Relaxed structures from a DFT study of gaseous BCl3(PMe3); name: trichloro(trimethylphosphine)boron

They can include metastable forms and fragments. An ion may have rearranged or come apart. Learned potentials proposed many of the starting structures.

The neutral form of BCl3(PMe3) (1 B, 3 C, 3 Cl, 9 H and 1 P atoms, singlet), relaxed in ωB97X-D3(BJ):
17
pbc="F F F"
B -0.921 1.527 -0.725
Cl 0.192 2.223 -2.011
Cl -2.496 0.884 -1.42
Cl -1.182 2.677 0.686
C -0.96 -0.819 1.296
P 0.011 -0.019 0.009
C 0.342 -1.247 -1.264
C 1.59 0.453 0.733
H -0.43 -1.69 1.708
H -1.156 -0.088 2.093
H -1.921 -1.133 0.866
H -0.614 -1.562 -1.704
H 0.953 -0.781 -2.05
H 0.869 -2.118 -0.846
H 2.205 0.925 -0.045
H 1.405 1.189 1.528
H 2.113 -0.422 1.146

The cation of BCl3(PMe3) (1 B, 3 C, 3 Cl, 9 H and 1 P atoms, charge +1, doublet), relaxed in ωB97X-D3(BJ):
17
pbc="F F F"
B -1.889 -2.722 -1.32
Cl -2.786 -1.941 -0.046
Cl -2.52 -4.075 -2.162
Cl -0.298 -2.091 -1.736
C 2.117 1.491 0.054
P 0.656 0.455 0.012
C 0.429 -0.444 1.54
C -0.802 1.376 -0.459
H 1.989 2.26 0.835
H 3.002 0.881 0.288
H 2.257 1.982 -0.919
H 1.315 -1.064 1.742
H -0.46 -1.084 1.457
H 0.291 0.276 2.364
H -1.664 0.696 -0.499
H -0.648 1.84 -1.444
H -0.987 2.164 0.291

The anion of BCl3(PMe3) (1 B, 3 C, 3 Cl, 9 H and 1 P atoms, charge -1, doublet), relaxed in ωB97X-D3(BJ):
17
pbc="F F F"
B -2.303 -2.608 -0.27
Cl -2.897 -0.98 0.377
Cl -3.633 -3.882 -0.286
Cl -1.471 -2.44 -1.916
C 1.65 1.941 0.884
P 1.511 0.6 -0.378
C 0.918 -0.768 0.689
C -0.065 1.097 -1.177
H 0.724 2.041 1.476
H 2.486 1.723 1.567
H 1.861 2.901 0.387
H 1.739 -1.112 1.339
H 0.592 -1.61 0.061
H 0.057 -0.468 1.307
H -0.409 0.281 -1.83
H 0.098 1.999 -1.789
H -0.859 1.286 -0.439

The neutral form of BCl2(PMe3) (1 B, 3 C, 2 Cl, 9 H and 1 P atoms, doublet), relaxed in ωB97X-D3(BJ):
16
pbc="F F F"
B -1.775 -0.018 -0.955
Cl -2.881 1.348 -0.595
Cl -2.425 -1.629 -1.396
C -0.091 -0.448 1.663
P -0.13 0.007 -0.102
C 1.026 -1.139 -0.884
C 0.605 1.655 -0.152
H -0.746 0.239 2.218
H 0.928 -0.402 2.078
H -0.487 -1.468 1.772
H 1.182 -0.841 -1.929
H 0.583 -2.145 -0.871
H 1.986 -1.15 -0.348
H 1.56 1.674 0.393
H -0.097 2.366 0.307
H 0.764 1.95 -1.198

The cation of BCl2(PMe3) (1 B, 3 C, 2 Cl, 9 H and 1 P atoms, charge +1, singlet), relaxed in ωB97X-D3(BJ):
16
pbc="F F F"
B -1.834 -0.048 -0.787
Cl -2.199 -1.169 -2.029
Cl -2.953 1.07 -0.12
C -0.151 -0.452 1.7
P -0.036 -0.014 -0.038
C 1.038 -1.17 -0.886
C 0.618 1.651 -0.185
H -0.819 0.254 2.214
H 0.849 -0.406 2.155
H -0.55 -1.471 1.804
H 1.101 -0.905 -1.951
H 0.633 -2.188 -0.795
H 2.043 -1.135 -0.44
H 1.617 1.693 0.274
H -0.051 2.356 0.329
H 0.694 1.932 -1.246

The anion of BCl2(PMe3) (1 B, 3 C, 2 Cl, 9 H and 1 P atoms, charge -1, singlet), relaxed in ωB97X-D3(BJ):
16
pbc="F F F"
B -1.288 -1.426 -0.777
Cl -0.504 -3.091 -1.142
Cl -2.927 -1.593 0.122
C -1.02 1.426 0.011
P -0.164 -0.182 -0.098
C 1.277 0.008 -1.201
C 0.769 -0.095 1.568
H -0.448 2.158 0.603
H -1.993 1.241 0.492
H -1.206 1.811 -1
H 1.641 -1.005 -1.433
H 2.083 0.592 -0.729
H 0.96 0.48 -2.14
H 1.404 -0.993 1.645
H 1.397 0.806 1.704
H 0.02 -0.138 2.376
